Relaxed structures: ScCuOTe

In ScCuOTe, every Sc atom was replaced by Y or In. Each began in the structure of ScCuOTe, and the atoms and the lattice relaxed within its symmetry.

InCuOTe (Pmm2), held on the lattice of ScCuOTe, relaxed in PBEsol (VASP):
{"group": "Pmm2", "cell": {"a": 3.855, "b": 4.07, "c": 4.511}, "sites": [["Cu", "1a", 0, 0, 0.5469], ["In", "1d", 0.5, 0.5, 0.2932], ["O", "1c", 0.5, 0, 0.4074], ["Te", "1b", 0, 0.5, 0.8598]]}
